Relaxed structures: F-43m BeSe(111)A on P63/mmc MoTe2(0001)

4 cells of BeSe(111)A on 4 of MoTe2(0001), with [1-10] along [11-20]; the film is strained by −2.7% and −2.7% in the plane and +1.1% along its normal. The learned potential PET-MAD placed the film on the substrate, for up to three pairs of terminations. DFT then relaxed up to 6 Å on each side of the interface, with the rest of the substrate held and the rest of the film rigid, and the same atoms of each slab alone.

The interface (32 Be, 16 Mo, 32 Se and 32 Te atoms), relaxed in r2SCAN+rVV10:
112
Lattice="7.0916 0 0 -3.5458 6.1415 0 0 0 64" pbc="T T F"
Te 1.768 1.024 7.348
Te 5.314 1.024 7.348
Te -0.005 4.094 7.348
Te 3.541 4.094 7.348
Mo -0.007 2.048 9.137
Mo 3.539 2.048 9.137
Mo -1.78 5.119 9.137
Mo 1.766 5.119 9.137
Te 1.767 1.024 10.931
Te 5.313 1.024 10.931
Te -0.006 4.094 10.931
Te 3.54 4.094 10.931
Te 0 2.047 14.409
Te 3.546 2.047 14.409
Te -1.773 5.118 14.409
Te 1.773 5.118 14.409
Mo 1.773 1.024 16.204
Mo 5.319 1.024 16.204
Mo 0 4.094 16.204
Mo 3.546 4.094 16.204
Te 0 2.047 18
Te 3.546 2.047 18
Te -1.773 5.118 18
Te 1.773 5.118 18
Te 1.773 1.024 21.529
Te 5.319 1.024 21.529
Te 0 4.094 21.529
Te 3.546 4.094 21.529
Mo 0 2.047 23.324
Mo 3.546 2.047 23.324
Mo -1.773 5.118 23.324
Mo 1.773 5.118 23.324
Te 1.773 1.024 25.119
Te 5.319 1.024 25.119
Te 0 4.094 25.119
Te 3.546 4.094 25.119
Te 0.008 2.032 28.596
Te 3.554 2.031 28.579
Te -1.764 5.101 28.596
Te 1.78 5.101 28.596
Mo 1.794 1.014 30.384
Mo 5.315 1.014 30.384
Mo 0.009 4.077 30.392
Mo 3.554 4.064 30.384
Te 0.008 2.026 32.163
Te 3.554 2.03 32.196
Te -1.768 5.103 32.163
Te 1.785 5.103 32.163
Be 0.005 2.127 35.086
Be -1.678 5.041 35.085
Be 1.688 5.041 35.088
Se 3.551 0.106 35.382
Se 1.892 2.98 35.381
Se 5.21 2.98 35.381
Se 3.551 6.117 35.438
Be 1.776 3.046 37.616
Be 5.325 3.045 37.616
Be 0.005 6.113 37.617
Be 3.551 6.116 37.711
Se 1.786 1.002 38.425
Se 5.316 1.002 38.425
Se 0.005 4.068 38.416
Se 3.551 4.059 38.425
Be 1.778 0.997 40.647
Be 5.324 0.997 40.647
Be 0.005 4.068 40.647
Be 3.551 4.068 40.647
Se 0.005 2.022 41.425
Se 3.551 2.022 41.425
Se -1.768 5.092 41.425
Se 1.778 5.092 41.425
Be 0.005 2.021 43.657
Be 3.551 2.021 43.657
Be -1.768 5.091 43.657
Be 1.778 5.091 43.657
Se 1.778 3.045 44.435
Se 5.324 3.045 44.435
Se 0.005 6.116 44.435
Se 3.551 6.116 44.435
Be 1.778 3.044 46.668
Be 5.324 3.044 46.668
Be 0.005 6.115 46.668
Be 3.551 6.115 46.668
Se 1.778 0.998 47.446
Se 5.324 0.998 47.446
Se 0.005 4.069 47.446
Se 3.551 4.069 47.446
Be 1.778 0.997 49.679
Be 5.324 0.997 49.679
Be 0.005 4.068 49.679
Be 3.551 4.068 49.679
Se 0.005 2.022 50.456
Se 3.551 2.022 50.456
Se -1.768 5.092 50.456
Se 1.778 5.092 50.456
Be 0.023 2.01 52.676
Be 3.529 2.012 52.675
Be -1.77 5.116 52.676
Be 1.775 5.093 52.687
Se 5.322 3.045 53.417
Se 1.775 3.046 53.458
Se 0.001 6.12 53.459
Se 3.55 6.118 53.46
Be 5.314 3.038 55.58
Be 0.114 0.041 55.689
Be 3.429 0.043 55.687
Be 1.771 2.913 55.687
Se 1.771 0.999 56.636
Se 5.318 1.021 56.587
Se -0.026 4.061 56.575
Se 3.565 4.059 56.582
Be 1.77 5.09 56.684

The strained slab of F-43m BeSe(111)A alone (32 Be and 32 Se atoms), relaxed in r2SCAN+rVV10:
64
Lattice="7.0916 0 0 -3.5458 6.1415 0 0 0 34.56" pbc="T T F"
Be 0.009 2.139 6.571
Be -1.66 5.029 6.571
Be 1.677 5.029 6.571
Se 3.555 0.115 6.652
Se 1.906 2.97 6.652
Se 5.203 2.97 6.652
Se 3.555 6.113 6.694
Be 1.784 3.04 8.892
Be 5.322 3.04 8.892
Be 0.007 6.118 8.893
Be 3.553 6.113 8.992
Se 1.787 0.999 9.713
Se 5.319 0.999 9.713
Se 0.007 4.066 9.704
Se 3.553 4.058 9.713
Be 1.777 0.996 11.933
Be 5.323 0.996 11.933
Be 0.004 4.066 11.933
Be 3.55 4.066 11.933
Se 0.004 2.02 12.711
Se 3.55 2.02 12.711
Se -1.769 5.091 12.711
Se 1.777 5.091 12.711
Be 0.004 2.019 14.944
Be 3.55 2.019 14.944
Be -1.769 5.09 14.944
Be 1.777 5.09 14.944
Se 1.777 3.044 15.722
Se 5.323 3.044 15.722
Se 0.004 6.115 15.722
Se 3.55 6.115 15.722
Be 1.777 3.043 17.954
Be 5.323 3.043 17.954
Be 0.004 6.114 17.954
Be 3.55 6.114 17.954
Se 1.777 0.997 18.732
Se 5.323 0.997 18.732
Se 0.004 4.067 18.732
Se 3.55 4.067 18.732
Be 1.777 0.996 20.965
Be 5.323 0.996 20.965
Be 0.004 4.066 20.965
Be 3.55 4.066 20.965
Se 0.004 2.02 21.743
Se 3.55 2.02 21.743
Se -1.769 5.091 21.743
Se 1.777 5.091 21.743
Be 0.022 2.008 23.962
Be 3.528 2.011 23.961
Be -1.771 5.115 23.962
Be 1.774 5.092 23.973
Se 1.774 3.044 24.744
Se 5.321 3.043 24.703
Se 0 6.118 24.745
Se 3.549 6.116 24.747
Be 5.313 3.036 26.867
Be 0.113 0.04 26.975
Be 3.429 0.042 26.974
Be 1.771 2.912 26.973
Se 1.771 0.998 27.922
Se 5.317 1.02 27.874
Se -0.027 4.059 27.862
Se 3.564 4.058 27.868
Be 1.769 5.089 27.971

The interface (32 Be, 16 Mo, 32 Se and 32 Te atoms), relaxed in r2SCAN+rVV10:
112
Lattice="7.0916 0 0 -3.5458 6.1415 0 0 0 64.8" pbc="T T F"
Te 1.768 1.024 6.774
Te 5.314 1.024 6.774
Te -0.005 4.094 6.774
Te 3.541 4.094 6.774
Mo -0.007 2.048 8.564
Mo 3.539 2.048 8.564
Mo -1.78 5.119 8.564
Mo 1.766 5.119 8.564
Te 1.767 1.024 10.358
Te 5.313 1.024 10.358
Te -0.006 4.094 10.358
Te 3.54 4.094 10.358
Te 0 2.047 13.836
Te 3.546 2.047 13.836
Te -1.773 5.118 13.836
Te 1.773 5.118 13.836
Mo 1.773 1.024 15.631
Mo 5.319 1.024 15.631
Mo 0 4.094 15.631
Mo 3.546 4.094 15.631
Te 0 2.047 17.426
Te 3.546 2.047 17.426
Te -1.773 5.118 17.426
Te 1.773 5.118 17.426
Te 1.773 1.024 20.956
Te 5.319 1.024 20.956
Te 0 4.094 20.956
Te 3.546 4.094 20.956
Mo 0 2.047 22.751
Mo 3.546 2.047 22.751
Mo -1.773 5.118 22.751
Mo 1.773 5.118 22.751
Te 1.773 1.024 24.546
Te 5.319 1.024 24.546
Te 0 4.094 24.546
Te 3.546 4.094 24.546
Te 0.004 2.047 28.015
Te 3.55 2.032 27.993
Te -1.756 5.125 27.993
Te 1.764 5.125 27.993
Mo 1.778 1.023 29.804
Mo 5.322 1.023 29.804
Mo 0.004 4.096 29.804
Mo 3.55 4.094 29.751
Te 0.004 2.047 31.604
Te 3.55 2.079 31.57
Te -1.797 5.101 31.57
Te 1.805 5.101 31.57
Se 0.004 6.139 34.496
Be 3.55 1.67 36.072
Be -1.445 5.302 36.072
Be 1.452 5.303 36.072
Be 0.004 2.044 36.463
Se 1.819 3.093 36.674
Se 5.28 3.093 36.674
Se 3.549 6.09 36.674
Se 0.004 6.139 37.45
Be 1.79 3.076 39.031
Be 5.309 3.076 39.031
Be 3.549 6.123 39.031
Be 0.004 6.139 39.512
Se 3.549 4.092 39.85
Se 1.72 1.053 39.952
Se 5.378 1.053 39.952
Se 0.004 4.027 39.952
Be 1.777 1.021 42.158
Be 5.322 1.021 42.158
Be 0.003 4.091 42.158
Be 3.549 4.091 42.158
Se 0.004 2.045 42.936
Se 3.55 2.045 42.936
Se -1.769 5.116 42.936
Se 1.777 5.116 42.936
Be 0.003 2.044 45.168
Be 3.549 2.044 45.168
Be -1.769 5.115 45.168
Be 1.776 5.115 45.168
Se -1.769 3.069 45.946
Se 1.777 3.069 45.946
Se -3.542 6.14 45.946
Se 0.004 6.14 45.946
Be -1.769 3.068 48.179
Be 1.776 3.068 48.179
Be -3.542 6.139 48.179
Be 0.003 6.139 48.179
Se 1.777 1.022 48.957
Se 5.323 1.022 48.957
Se 0.004 4.092 48.957
Se 3.55 4.092 48.957
Be 1.777 1.021 51.19
Be 5.322 1.021 51.19
Be 0.003 4.091 51.19
Be 3.549 4.091 51.19
Se 0.004 2.045 51.967
Se 3.55 2.045 51.967
Se -1.769 5.116 51.967
Se 1.777 5.116 51.967
Be 0.001 2.025 54.19
Be 3.547 2.045 54.189
Be -1.791 5.128 54.19
Be 1.794 5.128 54.189
Se 0.001 0 54.953
Se -1.756 3.079 54.972
Se 1.759 3.08 54.972
Se 0.002 6.121 54.972
Be 3.543 0.422 57.123
Be 2.139 2.857 57.124
Be 4.947 2.854 57.123
Be 3.544 6.14 57.182
Se 1.746 1.008 58.086
Se 5.342 1.005 58.086
Se 3.544 4.123 58.085

The strained slab of F-43m BeSe(111)A alone (32 Be and 32 Se atoms), relaxed in r2SCAN+rVV10:
64
Lattice="7.0916 0 0 -3.5458 6.1415 0 0 0 38.4" pbc="T T F"
Se 0.003 6.135 7.364
Be 3.549 1.647 8.966
Be -1.429 5.309 8.966
Be 1.434 5.309 8.967
Be 0.003 2.042 9.421
Se 1.821 3.091 9.593
Se 5.277 3.091 9.593
Se 3.549 6.084 9.592
Se 0.003 6.136 10.359
Be 1.791 3.075 11.944
Be 5.306 3.075 11.944
Be 3.548 6.12 11.944
Be 0.003 6.138 12.421
Se 3.548 4.09 12.766
Se 1.72 1.052 12.864
Se 5.377 1.052 12.864
Se 0.002 4.027 12.864
Be 1.775 1.021 15.067
Be 5.321 1.021 15.067
Be 0.002 4.091 15.067
Be 3.548 4.091 15.067
Se 0.002 2.045 15.845
Se 3.548 2.045 15.845
Se -1.77 5.116 15.845
Se 1.775 5.116 15.845
Be 0.002 2.044 18.077
Be 3.548 2.044 18.077
Be -1.771 5.115 18.077
Be 1.775 5.115 18.077
Se -1.77 3.069 18.855
Se 1.775 3.069 18.855
Se -3.543 6.139 18.855
Se 0.002 6.139 18.855
Be -1.771 3.068 21.088
Be 1.775 3.068 21.088
Be -3.544 6.138 21.088
Be 0.002 6.138 21.088
Se 1.775 1.022 21.866
Se 5.321 1.022 21.866
Se 0.002 4.092 21.866
Se 3.548 4.092 21.866
Be 1.775 1.021 24.098
Be 5.321 1.021 24.098
Be 0.002 4.091 24.098
Be 3.548 4.091 24.098
Se 0.002 2.045 24.876
Se 3.548 2.045 24.876
Se -1.77 5.116 24.876
Se 1.775 5.116 24.876
Be 0 2.025 27.099
Be 3.545 2.045 27.098
Be -1.793 5.128 27.099
Be 1.792 5.128 27.098
Se 7.091 0 27.862
Se -1.758 3.079 27.881
Se 1.758 3.08 27.881
Se 0.001 6.121 27.881
Be 3.542 0.422 30.032
Be 2.138 2.857 30.032
Be 4.946 2.854 30.032
Be 3.543 6.14 30.091
Se 1.744 1.008 30.995
Se 5.341 1.005 30.995
Se 3.542 4.122 30.994
